Relaxed structures from a DFT study of MgCp2 adsorbed on bare W(110)

They can include metastable forms and reference structures, such as a clean host or a free molecule. Learned potentials proposed many of the starting structures, and made any amorphous part.

A slab (C10H10MgW64), relaxed in r2SCAN+rVV10 with the first 32 atoms held:
85
Lattice="10.9511 0 0 -3.6504 10.3248 0 0 0 28" pbc="T T F"
W 0.913 1.291 5
W 3.65 1.291 5
W 6.388 1.291 5
W 9.126 1.291 5
W 0 3.872 5
W 2.738 3.872 5
W 5.476 3.872 5
W 8.213 3.872 5
W -0.913 6.453 5
W 1.825 6.453 5
W 4.563 6.453 5
W 7.301 6.453 5
W -1.825 9.034 5
W 0.913 9.034 5
W 3.65 9.034 5
W 6.388 9.034 5
W 0 0 7.235
W 2.738 0 7.235
W 5.476 0 7.235
W 8.213 0 7.235
W -0.913 2.581 7.235
W 1.825 2.581 7.235
W 4.563 2.581 7.235
W 7.301 2.581 7.235
W -1.825 5.162 7.235
W 0.913 5.162 7.235
W 3.65 5.162 7.235
W 6.388 5.162 7.235
W -2.738 7.744 7.235
W 0 7.744 7.235
W 2.738 7.744 7.235
W 5.476 7.744 7.235
W 6.398 1.322 9.429
W -0.928 6.437 9.45
W 0.915 1.281 9.48
W 3.634 1.291 9.489
W 9.131 1.291 9.47
W 0.005 3.84 9.459
W 2.745 3.864 9.494
W 5.459 3.898 9.481
W 8.211 3.87 9.473
W 1.84 6.456 9.504
W 4.542 6.473 9.495
W 7.292 6.452 9.479
W -1.824 9.025 9.485
W 0.915 9.021 9.477
W 3.641 9.042 9.473
W 6.385 9.033 9.472
W 8.249 0.018 11.611
W 5.535 0.055 11.588
W -0.904 2.594 11.645
W 4.6 2.577 11.616
W 7.312 2.611 11.614
W 0.854 5.13 11.562
W -1.822 5.177 11.643
W 6.401 5.184 11.628
W 8.173 7.731 11.631
W 5.451 7.757 11.64
W -3.643 10.32 11.642
W -0.057 7.715 11.697
W -0.982 10.279 11.672
W 1.809 2.601 11.828
W 3.62 5.157 11.84
W 2.741 7.778 11.786
C 1.582 9.184 13.387
C 3.566 3.288 13.494
H 1.878 10.323 13.531
H 4.493 2.616 13.633
C 0.094 8.984 13.556
H -0.507 9.953 13.671
Mg 1.714 6.106 13.918
C 2.302 2.702 14.044
C 3.734 4.623 14.144
H 2.239 1.633 14.236
H 4.738 4.976 14.361
C 2.265 8.334 14.367
H 3.265 8.56 14.711
C -0.036 8.15 14.757
C 1.881 3.578 15.107
C 2.741 4.646 15.228
H -0.984 7.862 15.19
C 1.213 7.854 15.262
H 1.048 3.364 15.765
H 2.755 5.351 16.054
H 1.384 7.321 16.192

A slab (C10H10MgW64), relaxed in r2SCAN+rVV10 with the first 32 atoms held:
85
Lattice="10.9511 0 0 -3.6504 10.3248 0 0 0 28" pbc="T T F"
W 0.913 1.291 5
W 3.65 1.291 5
W 6.388 1.291 5
W 9.126 1.291 5
W 0 3.872 5
W 2.738 3.872 5
W 5.476 3.872 5
W 8.213 3.872 5
W -0.913 6.453 5
W 1.825 6.453 5
W 4.563 6.453 5
W 7.301 6.453 5
W -1.825 9.034 5
W 0.913 9.034 5
W 3.65 9.034 5
W 6.388 9.034 5
W 0 0 7.235
W 2.738 0 7.235
W 5.476 0 7.235
W 8.213 0 7.235
W -0.913 2.581 7.235
W 1.825 2.581 7.235
W 4.563 2.581 7.235
W 7.301 2.581 7.235
W -1.825 5.162 7.235
W 0.913 5.162 7.235
W 3.65 5.162 7.235
W 6.388 5.162 7.235
W -2.738 7.744 7.235
W 0 7.744 7.235
W 2.738 7.744 7.235
W 5.476 7.744 7.235
W 0.911 1.29 9.479
W 3.647 1.284 9.464
W 6.378 1.294 9.485
W 9.116 1.298 9.48
W 0.006 3.868 9.463
W 2.753 3.861 9.484
W 5.487 3.864 9.475
W 8.207 3.88 9.484
W -0.908 6.45 9.482
W 4.578 6.443 9.484
W 1.827 6.452 9.467
W 7.306 6.459 9.464
W -1.825 9.034 9.487
W 0.917 9.031 9.482
W 3.656 9.029 9.463
W 6.388 9.036 9.479
W -0.898 2.585 11.636
W 1.808 2.569 11.628
W 0.925 5.148 11.637
W -1.788 5.177 11.607
W 3.614 5.187 11.632
W -2.734 7.747 11.635
W 0.005 7.74 11.649
W 2.755 7.736 11.637
W 5.48 7.763 11.628
W -0.914 10.32 11.635
W 1.823 10.285 11.607
W 4.565 10.309 11.636
W 7.32 2.568 11.725
W -3.645 10.321 11.655
W 4.545 2.554 11.762
W 6.409 5.189 11.759
C 4.715 4.402 13.573
C 6.113 2.499 13.758
C 6.982 3.738 13.756
C 4.673 2.919 13.864
C 6.097 4.949 13.86
H 3.846 5.013 13.89
H 6.448 1.579 14.227
H 7.962 3.739 14.225
H 3.957 2.442 14.532
H 6.301 5.784 14.529
Mg 5.678 3.736 15.7
C 5.105 2.675 17.65
C 6.513 2.858 17.645
C 4.496 3.958 17.649
C 6.774 4.254 17.646
C 5.528 4.933 17.646
H 4.588 1.727 17.668
H 7.255 2.073 17.661
H 3.434 4.157 17.669
H 7.75 4.718 17.663
H 5.389 6.004 17.66

A slab (C10H10MgW64), relaxed in rev-vdW-DF2 with the first 32 atoms held:
85
Lattice="10.9873 0 0 -3.6624 10.3589 0 0 0 28.0924" pbc="T T F"
W 0.916 1.295 5.016
W 3.662 1.295 5.016
W 6.409 1.295 5.016
W 9.156 1.295 5.016
W 0 3.885 5.016
W 2.747 3.885 5.016
W 5.494 3.885 5.016
W 8.24 3.885 5.016
W -0.916 6.474 5.016
W 1.831 6.474 5.016
W 4.578 6.474 5.016
W 7.325 6.474 5.016
W -1.831 9.064 5.016
W 0.916 9.064 5.016
W 3.662 9.064 5.016
W 6.409 9.064 5.016
W 0 0 7.259
W 2.747 0 7.259
W 5.494 0 7.259
W 8.24 0 7.259
W -0.916 2.59 7.259
W 1.831 2.59 7.259
W 4.578 2.59 7.259
W 7.325 2.59 7.259
W -1.831 5.179 7.259
W 0.916 5.179 7.259
W 3.662 5.179 7.259
W 6.409 5.179 7.259
W -2.747 7.77 7.259
W 0 7.77 7.259
W 2.747 7.77 7.259
W 5.494 7.77 7.259
W 0.92 1.285 9.51
W 3.647 1.294 9.516
W 6.42 1.329 9.455
W 9.162 1.294 9.499
W 0.006 3.851 9.484
W 2.755 3.876 9.522
W 5.477 3.912 9.508
W 8.24 3.884 9.502
W -0.931 6.456 9.476
W 1.847 6.476 9.531
W 4.556 6.494 9.525
W 7.316 6.474 9.507
W 0.918 9.05 9.503
W -1.829 9.054 9.513
W 3.653 9.072 9.502
W 6.407 9.063 9.503
W 8.278 0.018 11.648
W 5.553 0.054 11.616
W 4.618 2.587 11.646
W 7.337 2.621 11.649
W 0.86 5.146 11.598
W -0.908 2.599 11.677
W -1.829 5.191 11.674
W 6.42 5.204 11.662
W -0.051 7.743 11.723
W 5.47 7.783 11.678
W 8.2 7.754 11.667
W -0.983 10.316 11.705
W -3.656 10.351 11.68
W 2.751 7.805 11.814
W 1.814 2.613 11.851
W 3.63 5.176 11.871
C 1.597 9.219 13.433
C 3.584 3.298 13.532
H 5.558 0.006 13.572
C 0.106 9.011 13.598
H 4.516 2.618 13.672
H -0.509 9.985 13.709
Mg 1.715 6.137 13.955
C 2.313 2.714 14.076
C 3.755 4.633 14.185
H 2.242 1.635 14.266
H 4.766 4.993 14.402
C 2.28 8.381 14.427
C -0.026 8.181 14.806
H 3.294 8.594 14.763
C 1.888 3.591 15.141
H -0.98 7.888 15.244
C 2.754 4.663 15.265
C 1.229 7.893 15.32
H 1.045 3.377 15.8
H 2.776 5.362 16.106
H 1.405 7.368 16.262

A slab (C10H10MgW64), relaxed in vdW-DF2 with the first 32 atoms held:
85
Lattice="11.2424 0 0 -3.7475 10.5994 0 0 0 28.7448" pbc="T T F"
W 0.937 1.325 5.133
W 3.747 1.325 5.133
W 6.558 1.325 5.133
W 9.369 1.325 5.133
W 0 3.975 5.133
W 2.811 3.975 5.133
W 5.622 3.975 5.133
W 8.431 3.975 5.133
W -0.937 6.625 5.133
W 1.873 6.625 5.133
W 4.684 6.625 5.133
W 7.495 6.625 5.133
W -1.874 9.274 5.133
W 0.937 9.274 5.133
W 3.747 9.274 5.133
W 6.558 9.274 5.133
W 0 0 7.428
W 2.811 0 7.428
W 5.622 0 7.428
W 8.431 0 7.428
W -0.937 2.65 7.428
W 1.873 2.65 7.428
W 4.684 2.65 7.428
W 7.495 2.65 7.428
W -1.874 5.299 7.428
W 0.937 5.299 7.428
W 3.747 5.299 7.428
W 6.558 5.299 7.428
W -2.811 7.95 7.428
W 0 7.95 7.428
W 2.811 7.95 7.428
W 5.622 7.95 7.428
W 0.934 1.322 9.726
W 3.746 1.327 9.713
W 6.557 1.327 9.731
W 9.368 1.325 9.736
W -0.002 3.963 9.719
W 2.796 3.988 9.734
W 5.622 3.986 9.711
W 8.431 3.975 9.73
W -0.924 6.613 9.739
W 1.868 6.628 9.734
W 4.669 6.638 9.738
W 7.492 6.626 9.715
W -1.866 9.258 9.719
W 0.951 9.265 9.741
W 3.749 9.286 9.721
W 6.558 9.274 9.728
W 5.628 0.034 11.941
W 8.436 0.006 11.949
W 10.303 2.643 11.947
W 4.679 2.663 11.941
W 6.549 5.306 11.936
W 9.345 5.283 11.922
W -2.808 7.947 11.934
W 5.636 7.965 11.932
W -0.93 10.594 11.942
W -0.002 0.007 11.955
W 1.867 2.626 11.953
W 7.492 2.647 11.956
W 0.925 5.276 12.04
W 3.782 5.277 11.95
W -0.027 7.967 12.011
W 2.82 7.964 12.049
C 2.643 6.119 14.269
Mg 3.509 1.527 14.429
C 1.297 5.577 14.372
C 2.595 7.563 14.387
H 3.538 5.535 14.476
C 0.408 6.717 14.461
C 1.189 7.916 14.462
H -0.631 6.664 14.743
H 1.074 4.603 14.783
H 3.391 8.16 14.807
H 0.817 8.884 14.755
C 3.034 0.429 16.495
C 4.434 0.712 16.478
C 2.334 1.673 16.506
H 1.262 1.796 16.538
C 4.599 2.129 16.473
C 3.3 2.722 16.493
H 5.539 2.658 16.475
H 3.088 3.781 16.524
H -1.166 10.049 16.527
H 1.485 10.584 16.498
